Relaxed surfaces of Ba2MgIrO6 (Fm-3m)

Miller indices refer to the conventional cell with roughly a = 8.0 Å. A slab's termination, or an adsorbate's site, needn't be the most stable one. Unless it was free, the lattice is the bulk crystal's, which may come from another functional.

A (110) slab (8 Ba, 4 Ir, 4 Mg and 24 O atoms), relaxed in r2SCAN:
40
Lattice="5.7188 0 0 0 8.0648 0 0 0 27.1204" pbc="T T F"
O 1.382 0 8.001
O 4.336 0 8.001
Ir 0 0 9.202
Ba 2.859 1.844 9.282
O 0 2.025 9.275
O 0 6.04 9.275
Ba 2.859 6.221 9.282
Mg 0 4.032 9.573
O 1.394 0 10.673
O 4.325 0 10.673
O 1.545 4.032 10.694
O 4.174 4.032 10.694
Mg 2.859 0 12.138
Ba 0 1.955 12.121
O 2.859 2.097 12.117
Ir 2.859 4.032 12.117
O 2.859 5.968 12.117
Ba 0 6.109 12.121
O 1.479 4.032 13.463
O 4.24 4.032 13.463
O 1.38 0 13.657
O 4.338 0 13.657
Ir 0 0 15.003
O 0 1.936 15.004
Ba 2.859 2.077 14.999
Mg 0 4.032 14.983
Ba 2.859 5.987 14.999
O 0 6.129 15.004
O 1.315 0 16.426
O 4.404 0 16.426
O 1.466 4.032 16.448
O 4.253 4.032 16.448
Mg 2.859 0 17.546
O 2.859 2.007 17.846
Ba 0 2.189 17.838
Ba 0 5.876 17.838
O 2.859 6.057 17.846
Ir 2.859 4.032 17.919
O 1.477 4.032 19.12
O 4.242 4.032 19.12

A (111) slab (12 Ba, 6 Ir, 6 Mg and 36 O atoms), relaxed in r2SCAN:
60
Lattice="5.7188 0 0 0 9.8866 0 0 0 29.795" pbc="T T F"
Mg 2.859 4.917 8.425
O 1.353 4.032 8.994
O 4.366 4.032 8.994
Ba 2.859 1.478 9.107
O 0 1.707 9.13
O 2.859 6.645 9.052
Ba 0 6.724 9.198
O 1.511 8.993 9.186
O 4.208 8.993 9.186
Ir 0 3.244 10.158
Ir 2.859 8.234 10.225
O 1.39 2.5 11.298
O 4.329 2.5 11.298
O 0 4.877 11.275
Ba 0 9.862 11.347
O 1.479 7.382 11.361
O 4.24 7.382 11.361
O 2.859 9.807 11.378
Ba 2.859 4.922 11.521
Mg 2.859 1.62 12.563
Mg 0 6.554 12.564
Ba 0 3.261 13.711
Ba 2.859 8.206 13.716
O 1.368 0.772 13.764
O 4.351 0.772 13.764
O 2.859 3.315 13.784
O 1.484 5.684 13.797
O 4.235 5.684 13.797
O 0 8.274 13.77
Ir 2.859 4.897 14.925
Ir 0 9.859 14.871
O 0 1.554 16.012
O 1.492 4.096 16.032
O 4.227 4.096 16.032
O 2.859 6.481 16.025
O 1.376 9.072 15.998
O 4.343 9.072 15.998
Ba 2.859 1.607 16.085
Ba 0 6.55 16.08
Mg 0 3.248 17.233
Mg 2.859 8.202 17.232
Ba 0 9.834 18.275
O 0 4.948 18.418
Ba 2.859 4.893 18.449
O 1.381 7.373 18.435
O 4.338 7.373 18.435
O 1.47 2.369 18.498
O 4.249 2.369 18.498
O 2.859 9.878 18.521
Ir 2.859 1.624 19.638
Ir 0 6.521 19.57
O 1.348 5.762 20.61
O 4.37 5.762 20.61
Ba 2.859 8.031 20.598
O 2.859 3.162 20.665
Ba 0 3.391 20.689
O 0 8.111 20.744
O 1.506 0.836 20.802
O 4.212 0.836 20.802
Mg 0 9.839 21.37

A (100) slab (8 Ba, 4 Ir, 4 Mg and 24 O atoms), relaxed in r2SCAN with the first 20 atoms held:
40
Lattice="5.7188 0 0 0 5.7188 0 0 0 29.9898" pbc="T T F"
O 2.859 2.859 11.932
Ba 2.859 0 12.009
Ba 0 2.859 12.009
O 0 0 12.085
Ir 0 0 14.025
O 1.371 1.371 14.025
O 4.348 1.371 14.025
Mg 2.859 2.859 14.025
O 1.371 4.348 14.025
O 4.348 4.348 14.025
O 0 0 15.965
Ba 2.859 0 16.041
Ba 0 2.859 16.041
O 2.859 2.859 16.118
Mg 0 0 18.057
O 1.488 1.488 18.057
O 4.23 1.488 18.057
Ir 2.859 2.859 18.057
O 1.488 4.23 18.057
O 4.23 4.23 18.057
O 0 0 7.868
O 2.859 2.859 8.028
Ba 2.859 0 8.054
Ba 0 2.859 8.054
Mg 0 0 9.889
O 1.49 1.49 9.977
O 4.228 1.49 9.977
Ir 2.859 2.859 9.979
O 1.49 4.228 9.977
O 4.228 4.228 9.977
O 2.859 2.859 20.011
O 0 0 20.103
Ba 2.859 0 20.128
Ba 0 2.859 20.128
Ir 0 0 21.969
Mg 2.859 2.859 22.043
O 1.347 1.347 22.076
O 4.372 1.347 22.076
O 1.347 4.372 22.076
O 4.372 4.372 22.076

A (311) slab (20 Ba, 10 Ir, 10 Mg and 60 O atoms), relaxed in r2SCAN:
100
Lattice="9.8866 0 0 -3.2707 10.9432 0 0 0 29.1622" pbc="T T F"
O 8.527 0.961 8.025
O 5.988 9.389 8.039
Ir 0.083 0.023 8.694
Ba 3.474 10.017 9.043
O -1.565 9.975 9.147
O 0.896 1.744 9.167
Ba 5.087 4.506 9.246
O 4.085 7.145 9.158
O 5.846 1.819 9.262
Mg 1.82 3.295 9.948
Mg 0.055 9.202 9.932
O 2.415 5.213 10.222
O 7.375 5.241 10.228
O 1.609 7.938 10.172
Ba 6.563 7.881 10.248
Ba 8.243 2.557 10.272
O 3.496 2.524 10.401
O 5.907 10.717 10.369
O 1.053 10.771 10.356
Ir 3.195 6.944 10.786
Ir 5.043 1.511 10.93
O 4.027 8.629 11.398
O 6.638 0.557 11.509
Ba -0.04 5.959 11.522
O 4.768 5.982 11.468
Ba 1.716 0.521 11.589
O 5.787 3.179 11.583
O 0.76 3.255 11.598
O -0.869 8.647 11.577
Mg 6.626 4.989 12.091
Mg 4.967 10.448 12.199
O 2.405 6.737 12.594
O 4.2 1.226 12.699
O 9.119 1.317 12.797
O 8.315 3.943 12.808
Ba 3.32 4.006 12.782
O 7.419 6.801 12.786
O 6.651 9.402 12.765
Ba 1.707 9.452 12.766
Ir -0.007 2.984 13.386
Ir -1.662 8.454 13.357
O 0.782 4.66 13.945
Ba 4.906 7.45 13.906
O -0.084 7.495 13.927
O -0.845 10.121 13.934
O 1.6 2.037 13.952
Ba 6.599 1.998 13.963
O 5.722 4.745 14.031
O 4.115 10.169 14.047
Mg 3.327 1.003 14.6
Mg 1.616 6.469 14.563
O -0.779 2.727 15.131
O -2.442 8.246 15.116
O 4.162 2.812 15.218
O 3.343 5.435 15.211
Ba 8.231 5.474 15.199
O 2.518 8.294 15.228
O 1.757 10.92 15.235
Ba 0.037 0.022 15.256
Ir 4.95 4.488 15.777
Ir 3.335 9.961 15.806
O 7.41 0.671 16.376
Ba 1.624 3.466 16.38
O 6.515 3.529 16.354
O 5.71 6.155 16.366
Ba -0.034 8.963 16.397
O 4.909 9.013 16.398
O 0.743 6.246 16.464
O 2.538 0.735 16.568
Mg 6.592 7.967 16.963
Mg 8.204 2.482 17.072
Ba 4.983 1.513 17.64
O 4.184 4.217 17.564
O -0.843 4.293 17.579
Ba 3.227 6.951 17.574
O 2.542 9.768 17.586
O 0.175 1.49 17.695
O -1.695 6.915 17.654
O -2.355 9.786 17.765
Ir -0.1 5.961 18.233
Ir 1.748 0.528 18.376
O 1.447 4.948 18.761
O 0.619 7.644 18.806
O 5.652 7.699 18.793
O 7.454 2.231 18.934
O 2.528 2.259 18.94
Ba 6.587 4.914 18.89
Ba 4.996 10.534 18.915
O 0.063 10.477 18.99
Mg 3.123 4.177 19.215
Mg 1.618 9.213 19.231
Ba -0.143 2.966 19.916
O -0.902 5.653 19.9
O 0.859 0.327 20.004
O 4.047 5.728 19.996
O 3.238 8.441 20.015
Ba -1.802 8.397 20.119
Ir 4.86 7.449 20.469
O 6.303 6.511 21.137
O 5.571 9.026 21.123

A (331) slab (24 Ba, 12 Ir, 12 Mg and 72 O atoms), relaxed in r2SCAN:
120
Lattice="5.7188 0 0 0 24.8611 0 0 0 29.5996" pbc="T T F"
O 1.474 2.368 7.986
O 4.245 2.368 7.986
O 2.859 0.158 8.747
Ba 0 0.236 8.813
Mg 2.859 23.164 8.753
Ir 2.859 2.114 9.159
O 1.358 22.53 9.62
O 4.361 22.53 9.62
Ba 0 3.833 9.67
O 2.859 4.036 9.689
O 1.476 10.132 9.862
O 4.242 10.132 9.862
Mg 2.859 5.875 10.469
O 1.469 1.728 10.58
O 4.25 1.728 10.58
O 2.859 7.871 10.621
O 0 20.392 10.605
Ba 0 8.04 10.683
Ba 2.859 20.11 10.714
Ir 2.859 9.847 11.03
Ir 0 22.2 10.98
O 0 24.144 11.425
O 1.316 5.591 11.555
O 4.403 5.591 11.555
Ba 0 11.61 11.555
O 2.859 11.789 11.578
Ba 2.859 24.279 11.599
O 1.512 17.915 11.702
O 4.207 17.915 11.702
Mg 0 1.318 11.982
O 1.393 21.924 12.317
O 4.326 21.924 12.317
Mg 2.859 13.638 12.361
Ba 2.859 3.237 12.454
O 0 3.371 12.48
O 1.466 9.496 12.46
O 4.253 9.496 12.46
O 2.859 15.627 12.493
Ba 0 15.859 12.565
Ir 0 5.247 12.934
Ir 2.859 17.574 12.943
O 0 7.126 13.388
Ba 2.859 7.256 13.421
O 1.312 13.385 13.443
O 4.407 13.385 13.443
O 2.859 19.497 13.399
Ba 0 19.582 13.382
O 1.478 0.965 13.469
O 4.241 0.965 13.469
Mg 2.859 21.55 13.83
Mg 0 9.144 13.888
O 1.38 4.927 14.241
O 4.339 4.927 14.241
Ba 0 23.482 14.228
Ba 2.859 11.041 14.343
O 1.477 17.253 14.335
O 4.241 17.253 14.335
O 2.859 23.628 14.319
O 0 11.173 14.37
Ir 2.859 0.646 14.781
Ir 0 13.057 14.82
O 2.859 2.53 15.23
Ba 0 2.662 15.257
O 0 14.936 15.282
O 1.382 21.311 15.265
O 4.337 21.311 15.265
O 1.48 8.776 15.36
O 4.239 8.776 15.36
Ba 2.859 15.083 15.373
Mg 2.859 4.559 15.712
Mg 0 17.014 15.771
O 1.381 12.739 16.132
O 4.338 12.739 16.132
O 1.547 0.318 16.158
O 4.171 0.318 16.158
Ba 0 6.447 16.18
O 2.859 6.577 16.213
Ba 2.859 18.982 16.219
O 0 19.067 16.201
Ir 2.859 8.456 16.667
Ir 0 20.99 16.658
Ba 2.859 22.705 17.035
O 1.394 4.207 17.141
O 4.325 4.207 17.141
O 2.859 10.332 17.121
Ba 0 10.466 17.147
O 0 22.938 17.108
Mg 0 0.066 17.239
O 1.467 16.64 17.283
O 4.252 16.64 17.283
Mg 2.859 12.385 17.618
O 1.347 20.649 17.899
O 4.372 20.649 17.899
O 0 1.915 18.022
Ba 2.859 2.093 18.045
O 1.544 8.112 18.046
O 4.175 8.112 18.046
Ba 0 14.285 18.001
O 2.859 14.42 18.175
Ir 0 3.856 18.57
Ir 2.859 16.364 18.621
Ba 2.859 5.663 18.918
Ba 0 18.454 18.887
O 0 5.833 18.98
O 1.39 11.975 19.021
O 4.329 11.975 19.021
O 2.859 18.173 18.995
Mg 0 7.829 19.132
O 1.383 3.571 19.739
O 4.336 3.571 19.739
O 0 9.667 19.911
Ba 2.859 9.87 19.93
O 1.501 16.034 19.981
O 4.217 16.034 19.981
Ir 0 11.589 20.441
Ba 2.859 13.467 20.788
Mg 0 15.4 20.848
O 0 13.545 20.853
O 1.385 11.335 21.615
O 4.333 11.335 21.615

A (221) slab (16 Ba, 8 Ir, 8 Mg and 48 O atoms), relaxed in r2SCAN:
80
Lattice="5.7188 0 0 0 17.1134 0 0 0 27.9276" pbc="T T F"
O 1.474 1.488 8.063
O 4.245 1.488 8.063
Mg 2.859 14.475 8.366
O 2.859 16.318 8.569
Ba 0 16.389 8.645
Ir 2.859 1.1 9.202
O 1.358 13.746 9.155
O 4.36 13.746 9.155
Ba 0 2.746 9.913
O 2.859 2.944 9.947
O 0 11.512 9.897
Ba 2.859 11.226 9.983
Ir 0 13.267 10.471
O 1.469 0.558 10.569
O 4.25 0.558 10.569
O 1.512 8.95 10.738
O 4.207 8.95 10.738
Mg 2.859 4.658 10.946
O 0 15.149 11.128
O 2.859 6.601 11.273
Ba 2.859 15.264 11.318
Ba 0 6.816 11.376
O 1.392 12.845 11.77
O 4.327 12.845 11.77
Ir 2.859 8.478 11.936
Mg 0 17.106 11.916
O 1.312 4.276 11.988
O 4.406 4.276 11.988
Ba 2.859 1.842 12.615
O 2.859 10.333 12.598
Ba 0 10.414 12.585
O 0 1.973 12.659
Mg 2.859 12.313 13.241
Ir 0 3.791 13.316
O 1.478 8.002 13.284
O 4.241 8.002 13.284
O 1.478 16.587 13.345
O 4.241 16.587 13.345
Ba 0 14.18 13.839
O 2.859 14.31 13.941
O 0 5.606 13.988
Ba 2.859 5.736 14.089
O 1.381 3.33 14.584
O 4.337 3.33 14.584
O 1.381 11.913 14.645
O 4.338 11.913 14.645
Ir 2.859 16.126 14.613
Mg 0 7.603 14.688
O 2.859 0.83 15.27
Ba 0 0.96 15.314
Ba 2.859 9.502 15.344
O 0 9.583 15.331
O 1.547 15.64 15.94
O 4.172 15.64 15.94
Mg 2.859 2.81 16.013
Ir 0 11.438 15.993
O 1.468 7.072 16.159
O 4.251 7.072 16.159
Ba 0 4.652 16.611
Ba 2.859 13.1 16.553
O 0 13.315 16.656
O 2.859 4.767 16.801
Mg 0 15.258 16.983
O 1.348 10.966 17.191
O 4.371 10.966 17.191
O 1.391 2.245 17.36
O 4.328 2.245 17.36
Ir 2.859 6.649 17.458
Ba 0 8.691 17.946
Ba 2.859 0.057 18.016
O 2.859 8.405 18.032
O 0 16.972 17.981
Ir 0 1.703 18.727
O 1.501 6.17 18.774
O 4.218 6.17 18.774
Ba 2.859 3.527 19.284
O 0 3.598 19.359
Mg 0 5.442 19.563
O 1.385 1.315 19.865
O 4.333 1.315 19.865

A (210) slab (12 Ba, 6 Ir, 6 Mg and 36 O atoms), relaxed in r2SCAN with the first 30 atoms held:
60
Lattice="8.0876 0 0 4.0438 9.0218 0 0 0 27.4399" pbc="T T F"
O 2.105 1.772 11.441
Ir 4.044 1.772 11.441
O 5.983 1.772 11.441
Mg 8.088 1.772 11.441
O 4.044 6.32 11.367
O 8.088 6.245 11.515
O 4.044 3.506 12.31
Ba 6.066 8.085 12.344
Ba 10.11 8.085 12.344
O 8.088 3.642 12.379
O 4.044 0.903 13.174
Mg 4.044 5.376 13.248
O 6.149 5.376 13.248
Ir 8.088 5.376 13.248
O 10.027 5.376 13.248
O 8.088 0.828 13.322
O 8.088 7.11 14.118
Ba 2.022 2.668 14.152
Ba 6.066 2.668 14.152
O 4.044 7.247 14.186
O 8.088 4.507 14.981
O 4.044 4.433 15.13
Ir 4.044 8.981 15.056
O 5.983 8.981 15.056
Mg 8.088 8.981 15.056
O 10.192 8.981 15.056
O 8.088 1.693 15.925
O 4.044 1.83 15.994
Ba 6.066 6.272 15.959
Ba 10.11 6.272 15.959
O 4.044 8.231 8.016
O 4.044 5.517 8.804
Ba 1.849 0.931 8.897
Ba 6.239 0.931 8.897
O 8.088 2.629 9.545
Ir 4.044 7.183 9.567
O 6.077 7.222 9.619
O 10.098 7.222 9.619
O 4.044 2.584 9.706
Mg 8.088 7.287 9.904
O 4.044 0.072 10.497
Ba 2.077 4.46 10.485
Ba 6.011 4.46 10.485
O 4.044 8.931 10.563
O 2.068 3.509 16.833
O 6.02 3.509 16.833
Mg 8.088 3.727 16.761
Ir 4.044 3.574 16.902
O 8.088 8.108 16.895
O 4.044 8.192 16.868
O 4.044 5.3 17.64
Ba 2.148 0.937 17.758
Ba 5.94 0.937 17.758
O 8.088 5.496 17.769
Mg 4.044 6.986 18.446
O 4.044 2.655 18.502
Ir 8.088 7.246 18.558
O 6.135 7.242 18.653
O 10.04 7.242 18.653
O 8.088 8.815 19.513
